Relaxed surfaces of Pd3S8 (R-3)

Miller indices refer to the conventional cell with roughly a = 8.5 Å, c = 9.9 Å. A slab's termination, or an adsorbate's site, needn't be the most stable one. Unless it was free, the lattice is the bulk crystal's, which may come from another functional.

A (10-11) slab (6 Pd and 16 S atoms), relaxed in RPBE with the first 15 atoms held:
22
Lattice="5.9853 0 0 -0.1577 5.9832 0 0 0 24.4673" pbc="T T F"
S 3.337 2.085 5.604
S 4.943 5.077 5.618
Pd 5.621 2.759 6.223
Pd 2.634 5.759 6.225
S 0.374 0.406 6.647
S 2.012 3.404 6.557
S 3.373 0.33 8.904
S 5.114 3.342 8.864
Pd 5.591 5.74 9.48
S 0.241 2.156 10.096
S 1.982 5.168 10.056
S 3.206 2.067 11.914
S 4.944 5.076 11.871
Pd 5.591 2.668 12.471
Pd 2.52 5.659 12.471
S 2.005 3.279 13.049
S 0.267 0.29 13.052
S 4.953 3.111 14.932
S 3.165 0.098 14.957
Pd 5.442 5.512 15.424
S 1.72 4.957 16.038
S -0.016 1.838 16.134

A (10-11) slab (6 Pd and 16 S atoms), relaxed in RPBE with the first 14 atoms held:
22
Lattice="5.9853 0 0 -0.1577 5.9832 0 0 0 24.4673" pbc="T T F"
S -0.021 1.828 5.833
S 1.717 4.945 5.927
Pd 5.434 5.502 6.538
S 3.158 0.089 7.007
S 4.946 3.098 7.036
S 0.253 0.26 8.897
S 1.991 3.269 8.94
Pd 5.591 2.668 9.496
Pd 2.52 5.659 9.496
S 3.206 2.067 10.053
S 4.944 5.076 10.096
S 0.241 2.156 11.871
S 1.982 5.168 11.911
Pd 5.591 5.74 12.487
S 3.414 0.255 13.081
S 5.187 3.391 13.106
S 0.421 0.408 15.452
S 2.045 3.39 15.511
Pd 5.67 2.747 15.883
Pd 2.664 5.74 15.868
S 3.384 2.067 16.464
S 4.973 5.059 16.455

A (10-11) slab with H added as an adsorbate (1 H, 6 Pd and 16 S atoms), relaxed in RPBE with the first 14 atoms held:
23
Lattice="5.9853 0 0 -0.1577 5.9832 0 0 0 24.4673" pbc="T T F"
S -0.021 1.828 5.833
S 1.717 4.945 5.927
Pd 5.434 5.502 6.538
S 3.158 0.089 7.007
S 4.946 3.098 7.036
S 0.253 0.26 8.897
S 1.991 3.269 8.94
Pd 5.591 2.668 9.496
Pd 2.52 5.659 9.496
S 3.206 2.067 10.053
S 4.944 5.076 10.096
S 0.241 2.156 11.871
S 1.982 5.168 11.911
Pd 5.591 5.74 12.487
H 4.002 3.22 12.921
S 3.441 0.214 13.124
S 5.311 3.436 13.25
S 0.779 4.768 17.845
S 5.203 1.787 17.852
Pd 1.546 1.097 18.322
Pd 4.459 4.088 18.323
S 3.874 0.407 18.794
S 2.155 3.409 18.8

A (10-11) slab with H added as an adsorbate (1 H, 6 Pd and 16 S atoms), relaxed in RPBE with the first 15 atoms held:
23
Lattice="5.9853 0 0 -0.1577 5.9832 0 0 0 24.4673" pbc="T T F"
S 3.337 2.085 5.604
S 4.943 5.077 5.618
Pd 5.621 2.759 6.223
Pd 2.634 5.759 6.225
S 0.374 0.406 6.647
S 2.012 3.404 6.557
S 3.373 0.33 8.904
S 5.114 3.342 8.864
Pd 5.591 5.74 9.48
S 0.241 2.156 10.096
S 1.982 5.168 10.056
S 3.206 2.067 11.914
S 4.944 5.076 11.871
Pd 5.591 2.668 12.471
Pd 2.52 5.659 12.471
S 0.279 0.312 13.015
S 2.007 3.276 13.047
S 3.154 0.126 14.96
S 4.908 3.26 14.963
Pd 5.409 5.532 15.456
S 1.701 5.01 16.093
S 5.9 1.902 16.256
H 4.894 1.853 17.171

A (10-11) slab with H added as an adsorbate (1 H, 6 Pd and 16 S atoms), relaxed in RPBE with the first 14 atoms held:
23
Lattice="5.9853 0 0 -0.1577 5.9832 0 0 0 24.4673" pbc="T T F"
S -0.021 1.828 5.833
S 1.717 4.945 5.927
Pd 5.434 5.502 6.538
S 3.158 0.089 7.007
S 4.946 3.098 7.036
S 0.253 0.26 8.897
S 1.991 3.269 8.94
Pd 5.591 2.668 9.496
Pd 2.52 5.659 9.496
S 3.206 2.067 10.053
S 4.944 5.076 10.096
S 0.241 2.156 11.871
S 1.982 5.168 11.911
Pd 5.591 5.74 12.487
S 3.448 0.252 13.187
S 5.317 3.43 13.184
H 3.204 5.328 14.201
S 1.122 1.875 17.588
S 2.683 4.859 17.586
Pd 3.451 1.188 18.063
Pd 0.377 4.176 18.059
S 5.778 0.495 18.529
S 4.062 3.498 18.537

A (10-11) slab with OH added as an adsorbate (1 H, 1 O, 6 Pd and 16 S atoms), relaxed in RPBE with the first 14 atoms held:
24
Lattice="5.9853 0 0 -0.1577 5.9832 0 0 0 24.4673" pbc="T T F"
S -0.021 1.828 5.833
S 1.717 4.945 5.927
Pd 5.434 5.502 6.538
S 3.158 0.089 7.007
S 4.946 3.098 7.036
S 0.253 0.26 8.897
S 1.991 3.269 8.94
Pd 5.591 2.668 9.496
Pd 2.52 5.659 9.496
S 3.206 2.067 10.053
S 4.944 5.076 10.096
S 0.241 2.156 11.871
S 1.982 5.168 11.911
Pd 5.591 5.74 12.487
S 3.398 0.33 13.071
S 5.074 3.326 13.113
S 0.479 0.536 14.807
Pd -0.027 2.874 15.292
Pd 2.811 0.184 15.391
S 5.076 5.24 15.976
S 1.186 2.711 17.297
S 2.308 1.034 17.537
H 0.481 5.649 17.883
O 1.26 5.929 18.427

A (10-11) slab with OH added as an adsorbate (1 H, 1 O, 6 Pd and 16 S atoms), relaxed in RPBE with the first 15 atoms held:
24
Lattice="5.9853 0 0 -0.1577 5.9832 0 0 0 24.4673" pbc="T T F"
S 3.337 2.085 5.604
S 4.943 5.077 5.618
Pd 5.621 2.759 6.223
Pd 2.634 5.759 6.225
S 0.374 0.406 6.647
S 2.012 3.404 6.557
S 3.373 0.33 8.904
S 5.114 3.342 8.864
Pd 5.591 5.74 9.48
S 0.241 2.156 10.096
S 1.982 5.168 10.056
S 3.206 2.067 11.914
S 4.944 5.076 11.871
Pd 5.591 2.668 12.471
Pd 2.52 5.659 12.471
S 0.282 0.3 13.032
S 1.986 3.269 13.036
S 3.268 0.052 14.933
S 5.005 3.246 14.92
Pd 5.528 5.605 15.491
S 5.865 1.941 16.238
S 1.788 5.457 16.415
H 1.55 3.238 16.507
O 2.136 3.938 16.931

A (10-11) slab with OH added as an adsorbate (1 H, 1 O, 6 Pd and 16 S atoms), relaxed in RPBE with the first 15 atoms held:
24
Lattice="5.9853 0 0 -0.1577 5.9832 0 0 0 24.4673" pbc="T T F"
S 3.337 2.085 5.604
S 4.943 5.077 5.618
Pd 5.621 2.759 6.223
Pd 2.634 5.759 6.225
S 0.374 0.406 6.647
S 2.012 3.404 6.557
S 3.373 0.33 8.904
S 5.114 3.342 8.864
Pd 5.591 5.74 9.48
S 0.241 2.156 10.096
S 1.982 5.168 10.056
S 3.206 2.067 11.914
S 4.944 5.076 11.871
Pd 5.591 2.668 12.471
Pd 2.52 5.659 12.471
S 0.275 0.303 13.029
S 1.985 3.273 13.03
S 5.006 3.17 14.945
S 3.292 0.079 15.001
Pd 5.484 5.547 15.502
S 5.87 1.857 16.251
S 1.789 5.137 16.288
H 1.815 0.984 17.467
O 2.099 0.062 17.675

A (10-11) slab (6 Pd and 16 S atoms), relaxed in RPBE with the first 15 atoms held:
22
Lattice="5.9853 0 0 -0.1577 5.9832 0 0 0 24.4673" pbc="T T F"
S 3.337 2.085 5.604
S 4.943 5.077 5.618
Pd 5.621 2.759 6.223
Pd 2.634 5.759 6.225
S 0.374 0.406 6.647
S 2.012 3.404 6.557
S 3.373 0.33 8.904
S 5.114 3.342 8.864
Pd 5.591 5.74 9.48
S 0.241 2.156 10.096
S 1.982 5.168 10.056
S 3.206 2.067 11.914
S 4.944 5.076 11.871
Pd 5.591 2.668 12.471
Pd 2.52 5.659 12.471
S 0.267 0.288 13.053
S 2.007 3.277 13.052
S 4.945 3.111 14.927
S 3.158 0.099 14.957
Pd 5.432 5.509 15.433
S 1.716 4.96 16.045
S -0.028 1.838 16.137

A (10-11) slab with C added as an adsorbate (1 C, 12 Pd and 32 S atoms), relaxed in r2SCAN with the first 22 atoms held:
45
Lattice="5.7111 5.8647 0 -6.0224 5.8647 0 0 0 24.266" pbc="T T F"
S -0.799 3.441 5.854
S -2.608 6.287 5.935
S 3.259 6.287 5.935
S -0.954 9.306 5.854
Pd -0.375 5.716 6.529
Pd 5.492 5.716 6.529
S 0.267 2.2 7.022
S -3.864 5.121 6.983
S 2.003 5.121 6.983
S 0.112 8.065 7.022
S -1.028 4.969 8.829
S 4.839 4.969 8.829
S -2.885 7.892 8.849
S 2.982 7.892 8.849
Pd -0.389 2.613 9.421
Pd -3.4 5.545 9.421
Pd 2.466 5.545 9.421
Pd -0.545 8.477 9.421
S 0.25 0.256 10.014
S 1.951 3.198 9.994
S 0.094 6.121 10.014
S 1.796 9.062 9.994
S -1.018 3.106 11.796
S -2.845 6.057 11.801
S 2.992 6.059 11.793
S -1.178 8.989 11.776
Pd -0.518 5.468 12.348
Pd -0.69 11.336 12.367
S 0.131 1.911 12.94
S -4.069 4.898 12.937
S 1.769 4.911 12.904
S -0.046 7.793 12.932
S -1.138 4.826 14.924
S -2.949 7.838 14.918
S 4.715 4.95 15.046
S 2.864 7.764 14.987
Pd -0.446 2.356 15.301
Pd -3.812 5.52 15.257
Pd 2.306 5.478 15.359
Pd -0.615 8.415 15.369
C 0.056 0.337 15.772
S 1.825 3.199 15.969
S 0.042 6.092 15.997
S 1.596 9.042 16.002
S -5.133 6.053 17.215

A (10-11) slab with C added as an adsorbate (1 C, 12 Pd and 32 S atoms), relaxed in r2SCAN with the first 22 atoms held:
45
Lattice="5.7111 5.8647 0 -6.0224 5.8647 0 0 0 24.266" pbc="T T F"
S 0.244 0.299 5.685
S 1.818 3.228 5.672
S 0.088 6.163 5.685
S 1.663 9.093 5.672
Pd -0.425 2.577 6.308
Pd -3.516 5.499 6.313
Pd 2.351 5.499 6.313
Pd -0.581 8.441 6.308
S -1.146 4.874 6.733
S 4.72 4.874 6.733
S -2.916 7.811 6.686
S 2.951 7.811 6.686
S 0.105 1.955 8.813
S -0.051 7.819 8.813
S -4.079 4.878 8.852
S 1.788 4.878 8.852
Pd -0.545 5.465 9.413
Pd 5.322 5.465 9.413
S -1.038 3.111 10.014
S -2.878 6.053 9.975
S 2.989 6.053 9.975
S -1.194 8.976 10.014
S 0.086 6.126 11.815
S 0.292 0.307 11.87
S 1.907 3.23 11.856
S 1.807 9.115 11.903
Pd -0.412 2.633 12.353
Pd -3.366 5.584 12.394
Pd 2.487 5.587 12.399
Pd -0.557 8.461 12.391
S -1.049 4.923 12.991
S -2.887 7.896 12.952
S 3.032 7.911 13
S -1.152 10.787 13.003
S 1.962 5.195 14.786
S -0.071 7.952 14.853
S -3.961 5.637 15.258
Pd -0.286 5.652 15.449
Pd -0.714 11.142 15.481
C 0.86 0.96 15.553
S -1.436 8.981 15.913
S 1.191 2.493 16.049
S 3.21 6.243 15.955
S -0.572 3.471 16.356
S -2.377 5.817 16.571

A (10-11) slab with C added as an adsorbate (1 C, 12 Pd and 32 S atoms), relaxed in r2SCAN with the first 22 atoms held:
45
Lattice="5.7111 5.8647 0 -6.0224 5.8647 0 0 0 24.266" pbc="T T F"
S 0.244 0.299 5.685
S 1.818 3.228 5.672
S 0.088 6.163 5.685
S 1.663 9.093 5.672
Pd -0.425 2.577 6.308
Pd -3.516 5.499 6.313
Pd 2.351 5.499 6.313
Pd -0.581 8.441 6.308
S -1.146 4.874 6.733
S 4.72 4.874 6.733
S -2.916 7.811 6.686
S 2.951 7.811 6.686
S 0.105 1.955 8.813
S -0.051 7.819 8.813
S -4.079 4.878 8.852
S 1.788 4.878 8.852
Pd -0.545 5.465 9.413
Pd 5.322 5.465 9.413
S -1.038 3.111 10.014
S -2.878 6.053 9.975
S 2.989 6.053 9.975
S -1.194 8.976 10.014
S 0.257 0.29 11.727
S 1.94 3.208 11.831
S 0.086 6.127 11.767
S 1.793 9.092 11.812
Pd -0.411 2.638 12.391
Pd -3.379 5.561 12.357
Pd 2.475 5.574 12.371
Pd -0.541 8.497 12.372
S 4.826 4.97 12.888
S -1.05 4.973 12.968
S -2.876 7.883 12.958
S 2.968 7.902 12.972
S 0.238 2.151 14.744
S 2.024 5.118 14.782
S 0.06 8.095 14.776
S -4.099 5.086 14.852
Pd 5.336 5.718 15.266
Pd -0.181 5.731 15.383
C -3.166 5.698 15.946
S 3.166 6.325 15.897
S -1.127 9.301 15.892
S -0.631 3.439 16.01
S -2.009 6.245 16.85

A (10-11) slab (12 Pd and 32 S atoms), relaxed in r2SCAN with the first 22 atoms held:
44
Lattice="5.7111 5.8647 0 -6.0224 5.8647 0 0 0 24.266" pbc="T T F"
S -0.799 3.441 5.854
S -2.608 6.287 5.935
S 3.259 6.287 5.935
S -0.954 9.306 5.854
Pd -0.375 5.716 6.529
Pd 5.492 5.716 6.529
S 0.267 2.2 7.022
S -3.864 5.121 6.983
S 2.003 5.121 6.983
S 0.112 8.065 7.022
S -1.028 4.969 8.829
S 4.839 4.969 8.829
S -2.885 7.892 8.849
S 2.982 7.892 8.849
Pd -0.389 2.613 9.421
Pd -3.4 5.545 9.421
Pd 2.466 5.545 9.421
Pd -0.545 8.477 9.421
S 0.25 0.256 10.014
S 1.951 3.198 9.994
S 0.094 6.121 10.014
S 1.796 9.062 9.994
S -1.034 3.081 11.785
S -2.889 6.028 11.82
S 2.978 6.027 11.821
S -1.189 8.944 11.786
Pd -0.54 5.438 12.345
Pd -0.695 11.302 12.345
S 0.103 1.883 12.935
S -4.12 4.88 12.917
S 1.745 4.879 12.917
S -0.052 7.746 12.935
S -1.16 4.816 15.062
S -2.922 7.755 15.096
S 2.946 7.755 15.096
S -1.314 10.679 15.058
Pd -0.434 2.517 15.471
Pd -3.525 5.443 15.471
Pd 2.342 5.444 15.467
Pd -0.59 8.383 15.474
S 0.233 0.243 16.097
S 1.809 3.172 16.103
S 0.079 6.11 16.098
S 1.655 9.036 16.104

A (10-11) slab with O added as an adsorbate (1 O, 12 Pd and 32 S atoms), relaxed in r2SCAN with the first 22 atoms held:
45
Lattice="5.7111 5.8647 0 -6.0224 5.8647 0 0 0 24.266" pbc="T T F"
S -0.799 3.441 5.854
S -2.608 6.287 5.935
S 3.259 6.287 5.935
S -0.954 9.306 5.854
Pd -0.375 5.716 6.529
Pd 5.492 5.716 6.529
S 0.267 2.2 7.022
S -3.864 5.121 6.983
S 2.003 5.121 6.983
S 0.112 8.065 7.022
S -1.028 4.969 8.829
S 4.839 4.969 8.829
S -2.885 7.892 8.849
S 2.982 7.892 8.849
Pd -0.389 2.613 9.421
Pd -3.4 5.545 9.421
Pd 2.466 5.545 9.421
Pd -0.545 8.477 9.421
S 0.25 0.256 10.014
S 1.951 3.198 9.994
S 0.094 6.121 10.014
S 1.796 9.062 9.994
S -1.025 3.083 11.793
S -2.885 6.018 11.828
S 2.979 6.035 11.821
S -1.195 8.946 11.793
Pd -0.692 11.307 12.349
Pd -0.533 5.442 12.353
S 0.113 1.882 12.936
S -4.126 4.863 12.913
S 1.751 4.889 12.919
S -0.042 7.754 12.936
S -1.144 4.827 15.085
S 2.992 7.742 15.107
S -2.924 7.777 15.113
S -1.302 10.698 15.062
Pd -0.42 2.531 15.499
Pd -3.5 5.46 15.486
Pd 2.349 5.46 15.479
Pd -0.581 8.385 15.481
S 0.24 0.257 16.117
S 1.804 3.201 16.114
S 0.093 6.114 16.14
S 1.61 9.09 16.094
O 1.697 8.98 17.558

A (10-11) slab with O added as an adsorbate (1 O, 12 Pd and 32 S atoms), relaxed in r2SCAN with the first 22 atoms held:
45
Lattice="5.7111 5.8647 0 -6.0224 5.8647 0 0 0 24.266" pbc="T T F"
S 0.244 0.299 5.685
S 1.818 3.228 5.672
S 0.088 6.163 5.685
S 1.663 9.093 5.672
Pd -0.425 2.577 6.308
Pd -3.516 5.499 6.313
Pd 2.351 5.499 6.313
Pd -0.581 8.441 6.308
S -1.146 4.874 6.733
S 4.72 4.874 6.733
S -2.916 7.811 6.686
S 2.951 7.811 6.686
S 0.105 1.955 8.813
S -0.051 7.819 8.813
S -4.079 4.878 8.852
S 1.788 4.878 8.852
Pd -0.545 5.465 9.413
Pd 5.322 5.465 9.413
S -1.038 3.111 10.014
S -2.878 6.053 9.975
S 2.989 6.053 9.975
S -1.194 8.976 10.014
S 0.256 0.273 11.702
S 0.143 6.126 11.74
S 1.967 3.203 11.792
S 1.832 9.087 11.778
Pd -0.528 8.505 12.347
Pd -0.376 2.624 12.373
Pd -3.354 5.569 12.351
Pd 2.496 5.559 12.362
S -0.993 4.963 12.936
S -2.85 7.901 12.939
S -1.17 10.827 12.897
S 2.995 7.906 12.953
S -3.924 5.098 14.711
S 0.074 8.066 14.736
S 0.282 2.195 14.773
S 2.051 5.127 14.77
Pd -0.426 5.702 15.211
Pd 5.482 5.719 15.217
S 3.283 6.306 15.812
S -0.979 9.315 15.896
S -0.773 3.426 15.953
S -2.592 6.244 15.972
O -2.72 5.647 17.313

A (10-11) slab with O added as an adsorbate (1 O, 12 Pd and 32 S atoms), relaxed in r2SCAN with the first 22 atoms held:
45
Lattice="5.7111 5.8647 0 -6.0224 5.8647 0 0 0 24.266" pbc="T T F"
S 0.244 0.299 5.685
S 1.818 3.228 5.672
S 0.088 6.163 5.685
S 1.663 9.093 5.672
Pd -0.425 2.577 6.308
Pd -3.516 5.499 6.313
Pd 2.351 5.499 6.313
Pd -0.581 8.441 6.308
S -1.146 4.874 6.733
S 4.72 4.874 6.733
S -2.916 7.811 6.686
S 2.951 7.811 6.686
S 0.105 1.955 8.813
S -0.051 7.819 8.813
S -4.079 4.878 8.852
S 1.788 4.878 8.852
Pd -0.545 5.465 9.413
Pd 5.322 5.465 9.413
S -1.038 3.111 10.014
S -2.878 6.053 9.975
S 2.989 6.053 9.975
S -1.194 8.976 10.014
S 0.114 6.14 11.721
S 0.262 0.278 11.75
S 1.966 3.221 11.787
S 1.807 9.075 11.775
Pd -0.542 8.505 12.349
Pd -0.38 2.642 12.358
Pd -3.382 5.563 12.357
Pd 2.479 5.566 12.377
S -1.019 4.965 12.901
S -2.885 7.903 12.948
S 2.981 7.905 12.949
S -1.178 10.832 12.954
S 0.301 2.266 14.727
S 0.119 8.05 14.729
S -3.831 5.087 14.755
S 2.027 5.138 14.813
Pd 5.535 5.702 15.217
Pd -0.368 5.718 15.258
S -2.62 6.254 15.84
S 3.306 6.318 15.802
S -0.78 3.477 15.902
S -0.616 9.389 16.197
O -1.971 9.045 16.656

A (10-11) slab with S added as an adsorbate (12 Pd and 33 S atoms), relaxed in r2SCAN with the first 22 atoms held:
45
Lattice="5.7111 5.8647 0 -6.0224 5.8647 0 0 0 24.266" pbc="T T F"
S -0.799 3.441 5.854
S -2.608 6.287 5.935
S 3.259 6.287 5.935
S -0.954 9.306 5.854
Pd -0.375 5.716 6.529
Pd 5.492 5.716 6.529
S 0.267 2.2 7.022
S -3.864 5.121 6.983
S 2.003 5.121 6.983
S 0.112 8.065 7.022
S -1.028 4.969 8.829
S 4.839 4.969 8.829
S -2.885 7.892 8.849
S 2.982 7.892 8.849
Pd -0.389 2.613 9.421
Pd -3.4 5.545 9.421
Pd 2.466 5.545 9.421
Pd -0.545 8.477 9.421
S 0.25 0.256 10.014
S 1.951 3.198 9.994
S 0.094 6.121 10.014
S 1.796 9.062 9.994
S -1.027 3.076 11.788
S -2.883 6.027 11.823
S 2.976 6.011 11.826
S -1.177 8.95 11.778
Pd -0.529 5.428 12.357
Pd -0.702 11.308 12.351
S 0.102 1.879 12.946
S 1.755 4.848 12.92
S -4.131 4.87 12.903
S 0.002 7.752 12.89
S -1.117 4.802 15.02
S 2.957 7.739 15.043
S 4.657 4.839 15.114
S -2.745 7.618 15.193
Pd -3.433 5.363 15.386
Pd -0.493 8.357 15.388
Pd -0.495 2.564 15.595
Pd 2.288 5.523 15.635
S 0.246 0.268 16.097
S 0.059 6.153 16.127
S 1.679 9.039 16.06
S 1.306 3.612 16.754
S -3.269 8.105 17.111

A (10-11) slab with S added as an adsorbate (12 Pd and 33 S atoms), relaxed in r2SCAN with the first 22 atoms held:
45
Lattice="5.7111 5.8647 0 -6.0224 5.8647 0 0 0 24.266" pbc="T T F"
S 0.244 0.299 5.685
S 1.818 3.228 5.672
S 0.088 6.163 5.685
S 1.663 9.093 5.672
Pd -0.425 2.577 6.308
Pd -3.516 5.499 6.313
Pd 2.351 5.499 6.313
Pd -0.581 8.441 6.308
S -1.146 4.874 6.733
S 4.72 4.874 6.733
S -2.916 7.811 6.686
S 2.951 7.811 6.686
S 0.105 1.955 8.813
S -0.051 7.819 8.813
S -4.079 4.878 8.852
S 1.788 4.878 8.852
Pd -0.545 5.465 9.413
Pd 5.322 5.465 9.413
S -1.038 3.111 10.014
S -2.878 6.053 9.975
S 2.989 6.053 9.975
S -1.194 8.976 10.014
S 0.279 0.334 11.732
S 0.109 6.117 11.695
S 1.967 3.218 11.794
S 1.774 9.082 11.77
Pd -3.379 5.569 12.339
Pd -0.38 2.636 12.362
Pd 2.458 5.579 12.351
Pd -0.53 8.511 12.37
S -1.022 4.94 12.869
S 4.821 5.044 12.931
S 2.956 7.916 12.942
S -2.867 7.914 12.955
S 0.281 2.177 14.75
S -3.871 5.065 14.682
S 1.958 5.124 14.739
S 0.119 7.962 14.827
Pd -0.405 5.63 15.234
Pd 5.428 5.663 15.185
S -2.652 6.163 15.841
S 3.184 6.316 15.774
S -0.785 3.385 15.935
S -1.132 9.155 15.974
S -0.164 10.359 17.253

A (10-11) slab with S added as an adsorbate (12 Pd and 33 S atoms), relaxed in r2SCAN with the first 22 atoms held:
45
Lattice="5.7111 5.8647 0 -6.0224 5.8647 0 0 0 24.266" pbc="T T F"
S 0.244 0.299 5.685
S 1.818 3.228 5.672
S 0.088 6.163 5.685
S 1.663 9.093 5.672
Pd -0.425 2.577 6.308
Pd -3.516 5.499 6.313
Pd 2.351 5.499 6.313
Pd -0.581 8.441 6.308
S -1.146 4.874 6.733
S 4.72 4.874 6.733
S -2.916 7.811 6.686
S 2.951 7.811 6.686
S 0.105 1.955 8.813
S -0.051 7.819 8.813
S -4.079 4.878 8.852
S 1.788 4.878 8.852
Pd -0.545 5.465 9.413
Pd 5.322 5.465 9.413
S -1.038 3.111 10.014
S -2.878 6.053 9.975
S 2.989 6.053 9.975
S -1.194 8.976 10.014
S -5.725 6.129 11.741
S 0.099 6.138 11.698
S 1.99 3.222 11.781
S 1.814 9.07 11.792
Pd -0.37 2.64 12.346
Pd -3.372 5.561 12.366
Pd 2.509 5.567 12.354
Pd -0.53 8.489 12.373
S -1.017 4.962 12.891
S 3.018 7.902 12.938
S -1.146 10.833 12.94
S -2.87 7.905 12.956
S 0.26 2.213 14.726
S 1.94 5.093 14.704
S -3.817 5.128 14.784
S 0.142 8.045 14.753
Pd -0.374 5.711 15.213
Pd 5.498 5.712 15.219
S -2.574 6.303 15.825
S -0.803 3.446 15.895
S 3.287 6.28 15.937
S -0.889 9.293 15.939
S 3.125 5.569 17.725

A (10-11) slab with C added as an adsorbate (1 C, 6 Pd and 16 S atoms), relaxed in RPBE with the first 15 atoms held:
23
Lattice="5.9853 0 0 -0.1577 5.9832 0 0 0 24.4673" pbc="T T F"
S 3.337 2.085 5.604
S 4.943 5.077 5.618
Pd 5.621 2.759 6.223
Pd 2.634 5.759 6.225
S 0.374 0.406 6.647
S 2.012 3.404 6.557
S 3.373 0.33 8.904
S 5.114 3.342 8.864
Pd 5.591 5.74 9.48
S 0.241 2.156 10.096
S 1.982 5.168 10.056
S 3.206 2.067 11.914
S 4.944 5.076 11.871
Pd 5.591 2.668 12.471
Pd 2.52 5.659 12.471
S 0.341 0.273 13.109
S 2.346 3.367 13.318
S 5.047 3.248 14.703
C 3.276 3.322 14.782
Pd 5.314 5.694 15.273
S 5.645 1.874 16.128
S 2.554 3.93 16.231
S 4.028 5.012 17.169

A (10-11) slab with C added as an adsorbate (1 C, 6 Pd and 16 S atoms), relaxed in RPBE with the first 15 atoms held:
23
Lattice="5.9853 0 0 -0.1577 5.9832 0 0 0 24.4673" pbc="T T F"
S 3.337 2.085 5.604
S 4.943 5.077 5.618
Pd 5.621 2.759 6.223
Pd 2.634 5.759 6.225
S 0.374 0.406 6.647
S 2.012 3.404 6.557
S 3.373 0.33 8.904
S 5.114 3.342 8.864
Pd 5.591 5.74 9.48
S 0.241 2.156 10.096
S 1.982 5.168 10.056
S 3.206 2.067 11.914
S 4.944 5.076 11.871
Pd 5.591 2.668 12.471
Pd 2.52 5.659 12.471
S 1.961 3.275 13.044
S 0.257 0.291 13.117
S 2.967 0.552 14.863
Pd 0.516 5.882 15.5
C 4.959 4.728 16.136
S 3.322 5.284 16.441
S 4.911 3.084 16.622
S 0.7 2.155 16.868

A (10-11) slab with C added as an adsorbate (1 C, 6 Pd and 16 S atoms), relaxed in RPBE with the first 15 atoms held:
23
Lattice="5.9853 0 0 -0.1577 5.9832 0 0 0 24.4673" pbc="T T F"
S 3.337 2.085 5.604
S 4.943 5.077 5.618
Pd 5.621 2.759 6.223
Pd 2.634 5.759 6.225
S 0.374 0.406 6.647
S 2.012 3.404 6.557
S 3.373 0.33 8.904
S 5.114 3.342 8.864
Pd 5.591 5.74 9.48
S 0.241 2.156 10.096
S 1.982 5.168 10.056
S 3.206 2.067 11.914
S 4.944 5.076 11.871
Pd 5.591 2.668 12.471
Pd 2.52 5.659 12.471
S 1.996 3.282 13.029
S 0.266 0.295 13.082
S 5.108 3.245 14.888
S 3.233 0.027 14.999
Pd 5.803 5.649 15.407
C 1.832 5.535 15.955
S -0.003 1.991 16.187
S 1.336 5.04 17.423

A (10-11) slab (6 Pd and 16 S atoms), relaxed in RPBE with the first 15 atoms held:
22
Lattice="5.9853 0 0 -0.1577 5.9832 0 0 0 24.4673" pbc="T T F"
S 3.337 2.085 5.604
S 4.943 5.077 5.618
Pd 5.621 2.759 6.223
Pd 2.634 5.759 6.225
S 0.374 0.406 6.647
S 2.012 3.404 6.557
S 3.373 0.33 8.904
S 5.114 3.342 8.864
Pd 5.591 5.74 9.48
S 0.241 2.156 10.096
S 1.982 5.168 10.056
S 3.206 2.067 11.914
S 4.944 5.076 11.871
Pd 5.591 2.668 12.471
Pd 2.52 5.659 12.471
S 0.238 0.325 13.033
S 2.01 3.3 13.032
S 2.62 0.127 15.109
S 5.402 3.2 15.143
Pd 0.024 5.606 15.59
S 0.461 1.905 16.283
S 3.779 5.171 16.302
